Relaxed point defects in GeAs4Te7 (P-3m1)

Each is one defect in a periodic cell, named by the atoms that it adds and removes. Nearby atoms may have rearranged, and its site needn't be the most stable one. Unless it was free, the lattice is the bulk crystal's, which may come from another functional.

One interstitial Te atom (As28Ge7Te50, charge -1, atomic moments summing to 0.6 μB), relaxed in r2SCAN+rVV10:
85
Lattice="8.1527 7.0604 0 10.1908 -3.5302 0 -4.0763 0 -23.177" pbc="T T T"
Te 4.152 -2.48 -21.771
Te -1.96 1.015 -21.69
Te 6.152 1.098 -21.659
Te 10.123 1.074 -21.653
Te 2.161 1.16 -21.657
Te 4.15 4.696 -21.676
Te 8.219 4.771 -21.708
As 4.169 2.3 -20.021
As 2.316 -1.211 -19.886
As 12.14 2.2 -19.879
As 8.225 2.535 -19.853
As 6.071 -1.541 -19.761
As 0.289 2.199 -19.789
Te 4.226 -0.027 -18.351
Te 2.064 3.515 -18.264
Te 10.246 3.475 -18.332
Te 6.121 3.883 -18.335
Te 0.748 0.026 -18.059
Te 13.709 3.514 -18.06
Te 8.204 -1.238 -17.986
As 6.27 6.526 -17.763
Te 7.389 1.441 -17.465
Te 2.007 1.192 -14.768
Te 10.137 1.161 -14.82
Te 4.034 4.676 -14.815
Te 8.086 4.69 -14.817
Te 12.164 4.702 -14.77
Te 8.055 -2.414 -14.7
Te 5.973 1.113 -14.666
As 12.14 2.302 -13.276
As 1.95 -1.238 -13.225
As 10.12 -1.206 -13.186
As 8.077 2.308 -13.224
As 6.043 5.823 -13.208
As 6.014 -1.276 -13.074
As 3.925 2.327 -13.15
Te -0.072 -0.032 -11.418
Te 3.99 -0.049 -11.381
Te 8.095 -0.04 -11.41
Te 12.145 -0.018 -11.404
Te 6.079 3.474 -11.385
Te 10.136 3.494 -11.43
Te 14.201 3.454 -11.394
As 8.086 -2.391 -9.63
As 1.979 1.137 -9.606
As 10.141 1.148 -9.577
As 6.066 1.155 -9.599
As 4.044 4.648 -9.56
As 8.093 4.667 -9.639
As 12.177 4.668 -9.574
Te 6.058 -1.24 -8.022
Te 10.108 -1.232 -8.038
Te 4.013 2.273 -8.007
Te 8.09 2.305 -8.026
Te 12.172 2.264 -7.996
Te 6.064 5.811 -8.023
Te 10.128 5.837 -8.04
Te 0.034 -0.003 -5.316
Te 4.142 -0.029 -5.317
Te 8.194 0 -5.319
Te 12.271 -0.036 -5.329
Te 6.121 3.519 -5.323
Te 10.216 3.534 -5.321
Te 14.287 3.498 -5.334
As 8.217 -2.398 -3.779
As 10.265 1.205 -3.781
As 12.285 4.604 -3.753
As 8.08 4.712 -3.778
As 2.188 1.131 -3.74
As 6.193 1.104 -3.74
As 14.284 1.149 -3.741
Te 6.167 -1.23 -1.95
Te 10.22 -1.219 -1.969
Te 4.096 2.321 -1.954
Te 12.247 2.302 -1.953
Te 16.334 2.312 -1.967
Te 10.249 5.826 -1.961
Te 8.203 2.33 -1.924
Ge 4.073 -0.08 -0.325
Ge 0.137 -0.016 -0.264
Ge 8.294 -0.036 -0.268
Ge 12.306 -0.23 -0.122
Ge 10.286 3.465 -0.142
Ge 14.206 3.538 -0.13
Ge 6.281 3.608 -0.139
